Relaxed structures from a DFT study of Au on Ga's site in GaP (F-43m)

They can include metastable forms and reference structures, such as a clean host or a free molecule. Learned potentials proposed many of the starting structures, and made any amorphous part.

The perfect supercell (108 Ga and 108 P atoms), relaxed in r2SCAN:
216
Lattice="0 0 16.3558 0 16.3559 0 -16.3559 0 0" pbc="T T T"
Ga -10.904 0 0
Ga -5.452 0 0
Ga 0 0 0
Ga -13.63 2.726 0
Ga -8.178 2.726 0
Ga -2.726 2.726 0
Ga -10.904 5.452 0
Ga -5.452 5.452 0
Ga 0 5.452 0
Ga -13.63 8.178 0
Ga -8.178 8.178 0
Ga -2.726 8.178 0
Ga -10.904 10.904 0
Ga -5.452 10.904 0
Ga 0 10.904 0
Ga -13.63 13.63 0
Ga -8.178 13.63 0
Ga -2.726 13.63 0
P -14.993 1.363 1.363
P -9.541 1.363 1.363
P -4.089 1.363 1.363
P -12.267 4.089 1.363
P -6.815 4.089 1.363
P -1.363 4.089 1.363
P -14.993 6.815 1.363
P -9.541 6.815 1.363
P -4.089 6.815 1.363
P -12.267 9.541 1.363
P -6.815 9.541 1.363
P -1.363 9.541 1.363
P -14.993 12.267 1.363
P -9.541 12.267 1.363
P -4.089 12.267 1.363
P -12.267 14.993 1.363
P -6.815 14.993 1.363
P -1.363 14.993 1.363
Ga -13.63 0 2.726
Ga -8.178 0 2.726
Ga -2.726 0 2.726
Ga -10.904 2.726 2.726
Ga -5.452 2.726 2.726
Ga 0 2.726 2.726
Ga -13.63 5.452 2.726
Ga -8.178 5.452 2.726
Ga -2.726 5.452 2.726
Ga -10.904 8.178 2.726
Ga -5.452 8.178 2.726
Ga 0 8.178 2.726
Ga -13.63 10.904 2.726
Ga -8.178 10.904 2.726
Ga -2.726 10.904 2.726
Ga -10.904 13.63 2.726
Ga -5.452 13.63 2.726
Ga 0 13.63 2.726
P -12.267 1.363 4.089
P -6.815 1.363 4.089
P -1.363 1.363 4.089
P -14.993 4.089 4.089
P -9.541 4.089 4.089
P -4.089 4.089 4.089
P -12.267 6.815 4.089
P -6.815 6.815 4.089
P -1.363 6.815 4.089
P -14.993 9.541 4.089
P -9.541 9.541 4.089
P -4.089 9.541 4.089
P -12.267 12.267 4.089
P -6.815 12.267 4.089
P -1.363 12.267 4.089
P -14.993 14.993 4.089
P -9.541 14.993 4.089
P -4.089 14.993 4.089
Ga -10.904 0 5.452
Ga -5.452 0 5.452
Ga 0 0 5.452
Ga -13.63 2.726 5.452
Ga -8.178 2.726 5.452
Ga -2.726 2.726 5.452
Ga -10.904 5.452 5.452
Ga -5.452 5.452 5.452
Ga 0 5.452 5.452
Ga -13.63 8.178 5.452
Ga -8.178 8.178 5.452
Ga -2.726 8.178 5.452
Ga -10.904 10.904 5.452
Ga -5.452 10.904 5.452
Ga 0 10.904 5.452
Ga -13.63 13.63 5.452
Ga -8.178 13.63 5.452
Ga -2.726 13.63 5.452
P -14.993 1.363 6.815
P -9.541 1.363 6.815
P -4.089 1.363 6.815
P -12.267 4.089 6.815
P -6.815 4.089 6.815
P -1.363 4.089 6.815
P -14.993 6.815 6.815
P -9.541 6.815 6.815
P -4.089 6.815 6.815
P -12.267 9.541 6.815
P -6.815 9.541 6.815
P -1.363 9.541 6.815
P -14.993 12.267 6.815
P -9.541 12.267 6.815
P -4.089 12.267 6.815
P -12.267 14.993 6.815
P -6.815 14.993 6.815
P -1.363 14.993 6.815
Ga -13.63 0 8.178
Ga -8.178 0 8.178
Ga -2.726 0 8.178
Ga -10.904 2.726 8.178
Ga -5.452 2.726 8.178
Ga 0 2.726 8.178
Ga -13.63 5.452 8.178
Ga -8.178 5.452 8.178
Ga -2.726 5.452 8.178
Ga -10.904 8.178 8.178
Ga -5.452 8.178 8.178
Ga 0 8.178 8.178
Ga -13.63 10.904 8.178
Ga -8.178 10.904 8.178
Ga -2.726 10.904 8.178
Ga -10.904 13.63 8.178
Ga -5.452 13.63 8.178
Ga 0 13.63 8.178
P -12.267 1.363 9.541
P -6.815 1.363 9.541
P -1.363 1.363 9.541
P -14.993 4.089 9.541
P -9.541 4.089 9.541
P -4.089 4.089 9.541
P -12.267 6.815 9.541
P -6.815 6.815 9.541
P -1.363 6.815 9.541
P -14.993 9.541 9.541
P -9.541 9.541 9.541
P -4.089 9.541 9.541
P -12.267 12.267 9.541
P -6.815 12.267 9.541
P -1.363 12.267 9.541
P -14.993 14.993 9.541
P -9.541 14.993 9.541
P -4.089 14.993 9.541
Ga -10.904 0 10.904
Ga -5.452 0 10.904
Ga 0 0 10.904
Ga -13.63 2.726 10.904
Ga -8.178 2.726 10.904
Ga -2.726 2.726 10.904
Ga -10.904 5.452 10.904
Ga -5.452 5.452 10.904
Ga 0 5.452 10.904
Ga -13.63 8.178 10.904
Ga -8.178 8.178 10.904
Ga -2.726 8.178 10.904
Ga -10.904 10.904 10.904
Ga -5.452 10.904 10.904
Ga 0 10.904 10.904
Ga -13.63 13.63 10.904
Ga -8.178 13.63 10.904
Ga -2.726 13.63 10.904
P -14.993 1.363 12.267
P -9.541 1.363 12.267
P -4.089 1.363 12.267
P -12.267 4.089 12.267
P -6.815 4.089 12.267
P -1.363 4.089 12.267
P -14.993 6.815 12.267
P -9.541 6.815 12.267
P -4.089 6.815 12.267
P -12.267 9.541 12.267
P -6.815 9.541 12.267
P -1.363 9.541 12.267
P -14.993 12.267 12.267
P -9.541 12.267 12.267
P -4.089 12.267 12.267
P -12.267 14.993 12.267
P -6.815 14.993 12.267
P -1.363 14.993 12.267
Ga -13.63 0 13.63
Ga -8.178 0 13.63
Ga -2.726 0 13.63
Ga -10.904 2.726 13.63
Ga -5.452 2.726 13.63
Ga 0 2.726 13.63
Ga -13.63 5.452 13.63
Ga -8.178 5.452 13.63
Ga -2.726 5.452 13.63
Ga -10.904 8.178 13.63
Ga -5.452 8.178 13.63
Ga 0 8.178 13.63
Ga -13.63 10.904 13.63
Ga -8.178 10.904 13.63
Ga -2.726 10.904 13.63
Ga -10.904 13.63 13.63
Ga -5.452 13.63 13.63
Ga 0 13.63 13.63
P -12.267 1.363 14.993
P -6.815 1.363 14.993
P -1.363 1.363 14.993
P -14.993 4.089 14.993
P -9.541 4.089 14.993
P -4.089 4.089 14.993
P -12.267 6.815 14.993
P -6.815 6.815 14.993
P -1.363 6.815 14.993
P -14.993 9.541 14.993
P -9.541 9.541 14.993
P -4.089 9.541 14.993
P -12.267 12.267 14.993
P -6.815 12.267 14.993
P -1.363 12.267 14.993
P -14.993 14.993 14.993
P -9.541 14.993 14.993
P -4.089 14.993 14.993

The perfect supercell (32 Ga and 32 P atoms), relaxed in HSE06:
64
Lattice="0 0 10.9039 0 10.9039 0 -10.9039 0 0" pbc="T T T"
Ga -5.452 0 0
Ga 0 0 0
Ga -8.178 2.726 0
Ga -2.726 2.726 0
Ga -5.452 5.452 0
Ga 0 5.452 0
Ga -8.178 8.178 0
Ga -2.726 8.178 0
P -9.541 1.363 1.363
P -4.089 1.363 1.363
P -6.815 4.089 1.363
P -1.363 4.089 1.363
P -9.541 6.815 1.363
P -4.089 6.815 1.363
P -6.815 9.541 1.363
P -1.363 9.541 1.363
Ga -8.178 0 2.726
Ga -2.726 0 2.726
Ga -5.452 2.726 2.726
Ga 0 2.726 2.726
Ga -8.178 5.452 2.726
Ga -2.726 5.452 2.726
Ga -5.452 8.178 2.726
Ga 0 8.178 2.726
P -6.815 1.363 4.089
P -1.363 1.363 4.089
P -9.541 4.089 4.089
P -4.089 4.089 4.089
P -6.815 6.815 4.089
P -1.363 6.815 4.089
P -9.541 9.541 4.089
P -4.089 9.541 4.089
Ga -5.452 0 5.452
Ga 0 0 5.452
Ga -8.178 2.726 5.452
Ga -2.726 2.726 5.452
Ga -5.452 5.452 5.452
Ga 0 5.452 5.452
Ga -8.178 8.178 5.452
Ga -2.726 8.178 5.452
P -9.541 1.363 6.815
P -4.089 1.363 6.815
P -6.815 4.089 6.815
P -1.363 4.089 6.815
P -9.541 6.815 6.815
P -4.089 6.815 6.815
P -6.815 9.541 6.815
P -1.363 9.541 6.815
Ga -8.178 0 8.177
Ga -2.726 0 8.177
Ga -5.452 2.726 8.177
Ga 0 2.726 8.177
Ga -8.178 5.452 8.177
Ga -2.726 5.452 8.177
Ga -5.452 8.178 8.177
Ga 0 8.178 8.177
P -6.815 1.363 9.541
P -1.363 1.363 9.541
P -9.541 4.089 9.541
P -4.089 4.089 9.541
P -6.815 6.815 9.541
P -1.363 6.815 9.541
P -9.541 9.541 9.541
P -4.089 9.541 9.541

The perfect supercell (256 Ga and 256 P atoms), relaxed in HSE06:
512
Lattice="0 0 21.8077 0 21.8078 0 -21.8078 0 0" pbc="T T T"
Ga -16.356 0 0
Ga -10.904 0 0
Ga -5.452 0 0
Ga 0 0 0
Ga -19.082 2.726 0
Ga -13.63 2.726 0
Ga -8.178 2.726 0
Ga -2.726 2.726 0
Ga -16.356 5.452 0
Ga -10.904 5.452 0
Ga -5.452 5.452 0
Ga 0 5.452 0
Ga -19.082 8.178 0
Ga -13.63 8.178 0
Ga -8.178 8.178 0
Ga -2.726 8.178 0
Ga -16.356 10.904 0
Ga -10.904 10.904 0
Ga -5.452 10.904 0
Ga 0 10.904 0
Ga -19.082 13.63 0
Ga -13.63 13.63 0
Ga -8.178 13.63 0
Ga -2.726 13.63 0
Ga -16.356 16.356 0
Ga -10.904 16.356 0
Ga -5.452 16.356 0
Ga 0 16.356 0
Ga -19.082 19.082 0
Ga -13.63 19.082 0
Ga -8.178 19.082 0
Ga -2.726 19.082 0
P -20.445 1.363 1.363
P -14.993 1.363 1.363
P -9.541 1.363 1.363
P -4.089 1.363 1.363
P -17.719 4.089 1.363
P -12.267 4.089 1.363
P -6.815 4.089 1.363
P -1.363 4.089 1.363
P -20.445 6.815 1.363
P -14.993 6.815 1.363
P -9.541 6.815 1.363
P -4.089 6.815 1.363
P -17.719 9.541 1.363
P -12.267 9.541 1.363
P -6.815 9.541 1.363
P -1.363 9.541 1.363
P -20.445 12.267 1.363
P -14.993 12.267 1.363
P -9.541 12.267 1.363
P -4.089 12.267 1.363
P -17.719 14.993 1.363
P -12.267 14.993 1.363
P -6.815 14.993 1.363
P -1.363 14.993 1.363
P -20.445 17.719 1.363
P -14.993 17.719 1.363
P -9.541 17.719 1.363
P -4.089 17.719 1.363
P -17.719 20.445 1.363
P -12.267 20.445 1.363
P -6.815 20.445 1.363
P -1.363 20.445 1.363
Ga -19.082 0 2.726
Ga -13.63 0 2.726
Ga -8.178 0 2.726
Ga -2.726 0 2.726
Ga -16.356 2.726 2.726
Ga -10.904 2.726 2.726
Ga -5.452 2.726 2.726
Ga 0 2.726 2.726
Ga -19.082 5.452 2.726
Ga -13.63 5.452 2.726
Ga -8.178 5.452 2.726
Ga -2.726 5.452 2.726
Ga -16.356 8.178 2.726
Ga -10.904 8.178 2.726
Ga -5.452 8.178 2.726
Ga 0 8.178 2.726
Ga -19.082 10.904 2.726
Ga -13.63 10.904 2.726
Ga -8.178 10.904 2.726
Ga -2.726 10.904 2.726
Ga -16.356 13.63 2.726
Ga -10.904 13.63 2.726
Ga -5.452 13.63 2.726
Ga 0 13.63 2.726
Ga -19.082 16.356 2.726
Ga -13.63 16.356 2.726
Ga -8.178 16.356 2.726
Ga -2.726 16.356 2.726
Ga -16.356 19.082 2.726
Ga -10.904 19.082 2.726
Ga -5.452 19.082 2.726
Ga 0 19.082 2.726
P -17.719 1.363 4.089
P -12.267 1.363 4.089
P -6.815 1.363 4.089
P -1.363 1.363 4.089
P -20.445 4.089 4.089
P -14.993 4.089 4.089
P -9.541 4.089 4.089
P -4.089 4.089 4.089
P -17.719 6.815 4.089
P -12.267 6.815 4.089
P -6.815 6.815 4.089
P -1.363 6.815 4.089
P -20.445 9.541 4.089
P -14.993 9.541 4.089
P -9.541 9.541 4.089
P -4.089 9.541 4.089
P -17.719 12.267 4.089
P -12.267 12.267 4.089
P -6.815 12.267 4.089
P -1.363 12.267 4.089
P -20.445 14.993 4.089
P -14.993 14.993 4.089
P -9.541 14.993 4.089
P -4.089 14.993 4.089
P -17.719 17.719 4.089
P -12.267 17.719 4.089
P -6.815 17.719 4.089
P -1.363 17.719 4.089
P -20.445 20.445 4.089
P -14.993 20.445 4.089
P -9.541 20.445 4.089
P -4.089 20.445 4.089
Ga -16.356 0 5.452
Ga -10.904 0 5.452
Ga -5.452 0 5.452
Ga 0 0 5.452
Ga -19.082 2.726 5.452
Ga -13.63 2.726 5.452
Ga -8.178 2.726 5.452
Ga -2.726 2.726 5.452
Ga -16.356 5.452 5.452
Ga -10.904 5.452 5.452
Ga -5.452 5.452 5.452
Ga 0 5.452 5.452
Ga -19.082 8.178 5.452
Ga -13.63 8.178 5.452
Ga -8.178 8.178 5.452
Ga -2.726 8.178 5.452
Ga -16.356 10.904 5.452
Ga -10.904 10.904 5.452
Ga -5.452 10.904 5.452
Ga 0 10.904 5.452
Ga -19.082 13.63 5.452
Ga -13.63 13.63 5.452
Ga -8.178 13.63 5.452
Ga -2.726 13.63 5.452
Ga -16.356 16.356 5.452
Ga -10.904 16.356 5.452
Ga -5.452 16.356 5.452
Ga 0 16.356 5.452
Ga -19.082 19.082 5.452
Ga -13.63 19.082 5.452
Ga -8.178 19.082 5.452
Ga -2.726 19.082 5.452
P -20.445 1.363 6.815
P -14.993 1.363 6.815
P -9.541 1.363 6.815
P -4.089 1.363 6.815
P -17.719 4.089 6.815
P -12.267 4.089 6.815
P -6.815 4.089 6.815
P -1.363 4.089 6.815
P -20.445 6.815 6.815
P -14.993 6.815 6.815
P -9.541 6.815 6.815
P -4.089 6.815 6.815
P -17.719 9.541 6.815
P -12.267 9.541 6.815
P -6.815 9.541 6.815
P -1.363 9.541 6.815
P -20.445 12.267 6.815
P -14.993 12.267 6.815
P -9.541 12.267 6.815
P -4.089 12.267 6.815
P -17.719 14.993 6.815
P -12.267 14.993 6.815
P -6.815 14.993 6.815
P -1.363 14.993 6.815
P -20.445 17.719 6.815
P -14.993 17.719 6.815
P -9.541 17.719 6.815
P -4.089 17.719 6.815
P -17.719 20.445 6.815
P -12.267 20.445 6.815
P -6.815 20.445 6.815
P -1.363 20.445 6.815
Ga -19.082 0 8.178
Ga -13.63 0 8.178
Ga -8.178 0 8.178
Ga -2.726 0 8.178
Ga -16.356 2.726 8.178
Ga -10.904 2.726 8.178
Ga -5.452 2.726 8.178
Ga 0 2.726 8.178
Ga -19.082 5.452 8.178
Ga -13.63 5.452 8.178
Ga -8.178 5.452 8.178
Ga -2.726 5.452 8.178
Ga -16.356 8.178 8.178
Ga -10.904 8.178 8.178
Ga -5.452 8.178 8.178
Ga 0 8.178 8.178
Ga -19.082 10.904 8.178
Ga -13.63 10.904 8.178
Ga -8.178 10.904 8.178
Ga -2.726 10.904 8.178
Ga -16.356 13.63 8.178
Ga -10.904 13.63 8.178
Ga -5.452 13.63 8.178
Ga 0 13.63 8.178
Ga -19.082 16.356 8.178
Ga -13.63 16.356 8.178
Ga -8.178 16.356 8.178
Ga -2.726 16.356 8.178
Ga -16.356 19.082 8.178
Ga -10.904 19.082 8.178
Ga -5.452 19.082 8.178
Ga 0 19.082 8.178
P -17.719 1.363 9.541
P -12.267 1.363 9.541
P -6.815 1.363 9.541
P -1.363 1.363 9.541
P -20.445 4.089 9.541
P -14.993 4.089 9.541
P -9.541 4.089 9.541
P -4.089 4.089 9.541
P -17.719 6.815 9.541
P -12.267 6.815 9.541
P -6.815 6.815 9.541
P -1.363 6.815 9.541
P -20.445 9.541 9.541
P -14.993 9.541 9.541
P -9.541 9.541 9.541
P -4.089 9.541 9.541
P -17.719 12.267 9.541
P -12.267 12.267 9.541
P -6.815 12.267 9.541
P -1.363 12.267 9.541
P -20.445 14.993 9.541
P -14.993 14.993 9.541
P -9.541 14.993 9.541
P -4.089 14.993 9.541
P -17.719 17.719 9.541
P -12.267 17.719 9.541
P -6.815 17.719 9.541
P -1.363 17.719 9.541
P -20.445 20.445 9.541
P -14.993 20.445 9.541
P -9.541 20.445 9.541
P -4.089 20.445 9.541
Ga -16.356 0 10.904
Ga -10.904 0 10.904
Ga -5.452 0 10.904
Ga 0 0 10.904
Ga -19.082 2.726 10.904
Ga -13.63 2.726 10.904
Ga -8.178 2.726 10.904
Ga -2.726 2.726 10.904
Ga -16.356 5.452 10.904
Ga -10.904 5.452 10.904
Ga -5.452 5.452 10.904
Ga 0 5.452 10.904
Ga -19.082 8.178 10.904
Ga -13.63 8.178 10.904
Ga -8.178 8.178 10.904
Ga -2.726 8.178 10.904
Ga -16.356 10.904 10.904
Ga -10.904 10.904 10.904
Ga -5.452 10.904 10.904
Ga 0 10.904 10.904
Ga -19.082 13.63 10.904
Ga -13.63 13.63 10.904
Ga -8.178 13.63 10.904
Ga -2.726 13.63 10.904
Ga -16.356 16.356 10.904
Ga -10.904 16.356 10.904
Ga -5.452 16.356 10.904
Ga 0 16.356 10.904
Ga -19.082 19.082 10.904
Ga -13.63 19.082 10.904
Ga -8.178 19.082 10.904
Ga -2.726 19.082 10.904
P -20.445 1.363 12.267
P -14.993 1.363 12.267
P -9.541 1.363 12.267
P -4.089 1.363 12.267
P -17.719 4.089 12.267
P -12.267 4.089 12.267
P -6.815 4.089 12.267
P -1.363 4.089 12.267
P -20.445 6.815 12.267
P -14.993 6.815 12.267
P -9.541 6.815 12.267
P -4.089 6.815 12.267
P -17.719 9.541 12.267
P -12.267 9.541 12.267
P -6.815 9.541 12.267
P -1.363 9.541 12.267
P -20.445 12.267 12.267
P -14.993 12.267 12.267
P -9.541 12.267 12.267
P -4.089 12.267 12.267
P -17.719 14.993 12.267
P -12.267 14.993 12.267
P -6.815 14.993 12.267
P -1.363 14.993 12.267
P -20.445 17.719 12.267
P -14.993 17.719 12.267
P -9.541 17.719 12.267
P -4.089 17.719 12.267
P -17.719 20.445 12.267
P -12.267 20.445 12.267
P -6.815 20.445 12.267
P -1.363 20.445 12.267
Ga -19.082 0 13.63
Ga -13.63 0 13.63
Ga -8.178 0 13.63
Ga -2.726 0 13.63
Ga -16.356 2.726 13.63
Ga -10.904 2.726 13.63
Ga -5.452 2.726 13.63
Ga 0 2.726 13.63
Ga -19.082 5.452 13.63
Ga -13.63 5.452 13.63
Ga -8.178 5.452 13.63
Ga -2.726 5.452 13.63
Ga -16.356 8.178 13.63
Ga -10.904 8.178 13.63
Ga -5.452 8.178 13.63
Ga 0 8.178 13.63
Ga -19.082 10.904 13.63
Ga -13.63 10.904 13.63
Ga -8.178 10.904 13.63
Ga -2.726 10.904 13.63
Ga -16.356 13.63 13.63
Ga -10.904 13.63 13.63
Ga -5.452 13.63 13.63
Ga 0 13.63 13.63
Ga -19.082 16.356 13.63
Ga -13.63 16.356 13.63
Ga -8.178 16.356 13.63
Ga -2.726 16.356 13.63
Ga -16.356 19.082 13.63
Ga -10.904 19.082 13.63
Ga -5.452 19.082 13.63
Ga 0 19.082 13.63
P -17.719 1.363 14.993
P -12.267 1.363 14.993
P -6.815 1.363 14.993
P -1.363 1.363 14.993
P -20.445 4.089 14.993
P -14.993 4.089 14.993
P -9.541 4.089 14.993
P -4.089 4.089 14.993
P -17.719 6.815 14.993
P -12.267 6.815 14.993
P -6.815 6.815 14.993
P -1.363 6.815 14.993
P -20.445 9.541 14.993
P -14.993 9.541 14.993
P -9.541 9.541 14.993
P -4.089 9.541 14.993
P -17.719 12.267 14.993
P -12.267 12.267 14.993
P -6.815 12.267 14.993
P -1.363 12.267 14.993
P -20.445 14.993 14.993
P -14.993 14.993 14.993
P -9.541 14.993 14.993
P -4.089 14.993 14.993
P -17.719 17.719 14.993
P -12.267 17.719 14.993
P -6.815 17.719 14.993
P -1.363 17.719 14.993
P -20.445 20.445 14.993
P -14.993 20.445 14.993
P -9.541 20.445 14.993
P -4.089 20.445 14.993
Ga -16.356 0 16.356
Ga -10.904 0 16.356
Ga -5.452 0 16.356
Ga 0 0 16.356
Ga -19.082 2.726 16.356
Ga -13.63 2.726 16.356
Ga -8.178 2.726 16.356
Ga -2.726 2.726 16.356
Ga -16.356 5.452 16.356
Ga -10.904 5.452 16.356
Ga -5.452 5.452 16.356
Ga 0 5.452 16.356
Ga -19.082 8.178 16.356
Ga -13.63 8.178 16.356
Ga -8.178 8.178 16.356
Ga -2.726 8.178 16.356
Ga -16.356 10.904 16.356
Ga -10.904 10.904 16.356
Ga -5.452 10.904 16.356
Ga 0 10.904 16.356
Ga -19.082 13.63 16.356
Ga -13.63 13.63 16.356
Ga -8.178 13.63 16.356
Ga -2.726 13.63 16.356
Ga -16.356 16.356 16.356
Ga -10.904 16.356 16.356
Ga -5.452 16.356 16.356
Ga 0 16.356 16.356
Ga -19.082 19.082 16.356
Ga -13.63 19.082 16.356
Ga -8.178 19.082 16.356
Ga -2.726 19.082 16.356
P -20.445 1.363 17.719
P -14.993 1.363 17.719
P -9.541 1.363 17.719
P -4.089 1.363 17.719
P -17.719 4.089 17.719
P -12.267 4.089 17.719
P -6.815 4.089 17.719
P -1.363 4.089 17.719
P -20.445 6.815 17.719
P -14.993 6.815 17.719
P -9.541 6.815 17.719
P -4.089 6.815 17.719
P -17.719 9.541 17.719
P -12.267 9.541 17.719
P -6.815 9.541 17.719
P -1.363 9.541 17.719
P -20.445 12.267 17.719
P -14.993 12.267 17.719
P -9.541 12.267 17.719
P -4.089 12.267 17.719
P -17.719 14.993 17.719
P -12.267 14.993 17.719
P -6.815 14.993 17.719
P -1.363 14.993 17.719
P -20.445 17.719 17.719
P -14.993 17.719 17.719
P -9.541 17.719 17.719
P -4.089 17.719 17.719
P -17.719 20.445 17.719
P -12.267 20.445 17.719
P -6.815 20.445 17.719
P -1.363 20.445 17.719
Ga -19.082 0 19.082
Ga -13.63 0 19.082
Ga -8.178 0 19.082
Ga -2.726 0 19.082
Ga -16.356 2.726 19.082
Ga -10.904 2.726 19.082
Ga -5.452 2.726 19.082
Ga 0 2.726 19.082
Ga -19.082 5.452 19.082
Ga -13.63 5.452 19.082
Ga -8.178 5.452 19.082
Ga -2.726 5.452 19.082
Ga -16.356 8.178 19.082
Ga -10.904 8.178 19.082
Ga -5.452 8.178 19.082
Ga 0 8.178 19.082
Ga -19.082 10.904 19.082
Ga -13.63 10.904 19.082
Ga -8.178 10.904 19.082
Ga -2.726 10.904 19.082
Ga -16.356 13.63 19.082
Ga -10.904 13.63 19.082
Ga -5.452 13.63 19.082
Ga 0 13.63 19.082
Ga -19.082 16.356 19.082
Ga -13.63 16.356 19.082
Ga -8.178 16.356 19.082
Ga -2.726 16.356 19.082
Ga -16.356 19.082 19.082
Ga -10.904 19.082 19.082
Ga -5.452 19.082 19.082
Ga 0 19.082 19.082
P -17.719 1.363 20.445
P -12.267 1.363 20.445
P -6.815 1.363 20.445
P -1.363 1.363 20.445
P -20.445 4.089 20.445
P -14.993 4.089 20.445
P -9.541 4.089 20.445
P -4.089 4.089 20.445
P -17.719 6.815 20.445
P -12.267 6.815 20.445
P -6.815 6.815 20.445
P -1.363 6.815 20.445
P -20.445 9.541 20.445
P -14.993 9.541 20.445
P -9.541 9.541 20.445
P -4.089 9.541 20.445
P -17.719 12.267 20.445
P -12.267 12.267 20.445
P -6.815 12.267 20.445
P -1.363 12.267 20.445
P -20.445 14.993 20.445
P -14.993 14.993 20.445
P -9.541 14.993 20.445
P -4.089 14.993 20.445
P -17.719 17.719 20.445
P -12.267 17.719 20.445
P -6.815 17.719 20.445
P -1.363 17.719 20.445
P -20.445 20.445 20.445
P -14.993 20.445 20.445
P -9.541 20.445 20.445
P -4.089 20.445 20.445
